Relaxed structures: P4/mmm FePt(101) on P21/c ZrO2(110)

3 cells of FePt(101) on 1 of ZrO2(110), with [1-1-1] along [001]; the film is strained by +4.6% and −1.7% in the plane and −1.6% along its normal. The learned potential PET-MAD placed the film on the substrate, for up to three pairs of terminations. DFT then relaxed up to 6 Å on each side of the interface, with the rest of the substrate held and the rest of the film rigid, and the same atoms of each slab alone.

The interface (18 Fe, 40 O, 18 Pt and 20 Zr atoms), relaxed in r2SCAN+rVV10:
96
Lattice="5.3182 0 0 -0.8306 7.2795 0 0 0 43.2" pbc="T T F"
O 2.781 4.173 6.825
O 0.261 4.269 6.88
O 3.083 7.166 6.955
O 1.305 0.494 7.161
Zr 1.434 2.585 7.198
Zr 1.538 5.926 7.325
O -0.242 2.266 8.319
Zr 4.104 4.085 8.452
Zr 4.939 0.221 8.606
O 2.435 2.708 8.849
O 0.057 5.817 8.915
O 2.694 5.721 9.031
O 3.739 0.65 10.379
O 1.086 0.74 10.46
O 4.097 3.644 10.55
Zr 1.443 6.253 10.69
Zr 2.371 2.401 10.894
O 1.437 4.216 11.134
O -0.305 5.966 11.863
Zr 4.959 0.512 12.171
Zr -0.304 3.964 12.364
O 2.354 6.591 12.47
O 0.927 2.185 12.579
O 3.587 2.24 12.632
O 3.727 4.419 14.025
O 1.068 4.474 14.078
O 4.96 0.068 14.187
Zr 2.3 2.695 14.293
Zr 2.355 6.147 14.486
O 2.301 0.693 14.794
O 0.525 2.43 15.501
Zr -0.359 4.255 15.81
Zr 0.526 0.428 16.002
O 3.184 3.055 16.109
O 0.927 5.928 16.217
O 3.587 5.983 16.27
O 1.899 0.938 17.716
O 4.558 0.883 17.663
O -0.358 3.811 17.825
Zr 2.3 6.438 17.931
Zr 3.185 2.611 18.124
O 2.301 4.436 18.433
O 0.499 6.167 19.104
Zr 0.464 0.721 19.423
Zr 0.541 4.17 19.637
O 3.149 6.818 19.77
O 1.772 2.378 19.857
O 4.421 2.469 19.92
O 4.592 4.642 21.31
O 1.913 4.661 21.308
O 0.496 0.249 21.411
Zr 3.137 2.945 21.584
Zr 3.23 6.325 21.799
O 3.229 0.957 22.13
O 1.281 2.605 22.753
Zr 1.459 0.571 23.137
Zr 0.474 4.453 23.103
O 1.77 6.099 23.33
O 3.802 3.618 23.438
O 4.542 6.284 23.554
Fe 3.27 3.756 25.278
Fe 4.579 6.348 25.5
Fe 1.765 1.64 25.75
Pt 1.981 6.407 25.842
Pt 4.454 1.49 25.902
Pt 0.629 3.963 25.869
Pt 4.001 5.107 27.688
Pt 0.986 0.236 27.766
Pt 2.564 2.747 27.814
Fe 3.633 0.264 27.994
Fe -0.14 2.714 28.041
Fe 1.334 5.157 28.026
Fe 2.395 1.112 29.967
Fe 3.901 3.541 29.997
Fe 0.058 5.954 29.975
Pt 5.073 1.089 30.077
Pt 1.25 3.533 30.091
Pt 2.747 5.949 30.068
Fe 0.997 2.015 32.228
Pt 3.656 2.015 32.228
Pt -0.167 4.441 32.228
Fe 2.493 4.441 32.228
Pt 1.329 6.868 32.228
Fe 3.988 6.868 32.228
Pt 0.819 0.44 34.39
Fe 3.478 0.44 34.39
Pt 2.314 2.866 34.39
Fe 4.974 2.866 34.39
Fe 1.151 5.293 34.39
Pt 3.81 5.293 34.39
Fe 2.136 1.291 36.553
Pt 4.796 1.291 36.553
Pt 0.973 3.718 36.553
Fe 3.632 3.718 36.553
Fe -0.19 6.144 36.553
Pt 2.469 6.144 36.553

The strained slab of P4/mmm FePt(101) alone (18 Fe and 18 Pt atoms), relaxed in r2SCAN+rVV10:
36
Lattice="5.3182 0 0 -0.8306 7.2795 0 0 0 24" pbc="T T F"
Fe 2.39 1.113 6.442
Fe 3.886 3.54 6.442
Fe 0.064 5.966 6.442
Pt 5.053 1.113 6.711
Pt 1.231 3.539 6.711
Pt 2.727 5.966 6.711
Pt 3.169 2.309 8.605
Pt 4.665 4.735 8.605
Pt 0.843 7.162 8.605
Fe 0.489 2.322 8.872
Fe 1.985 4.749 8.872
Fe 3.481 7.175 8.872
Fe 3.051 0.721 10.84
Fe 4.547 3.147 10.839
Fe 0.725 5.574 10.839
Pt 0.413 0.707 10.931
Pt 1.909 3.133 10.932
Pt 3.405 5.56 10.932
Fe 1.655 1.627 13.081
Pt 4.314 1.627 13.081
Pt 0.492 4.053 13.081
Fe 3.151 4.053 13.081
Fe -0.671 6.48 13.081
Pt 1.988 6.48 13.081
Pt 1.477 0.052 15.244
Fe 4.136 0.052 15.244
Fe 0.314 2.478 15.244
Pt 2.973 2.478 15.244
Fe 1.81 4.905 15.244
Pt 4.469 4.905 15.244
Pt 0.136 0.903 17.407
Fe 2.795 0.903 17.407
Pt 1.632 3.33 17.407
Fe 4.291 3.33 17.407
Fe 0.469 5.756 17.407
Pt 3.128 5.756 17.407
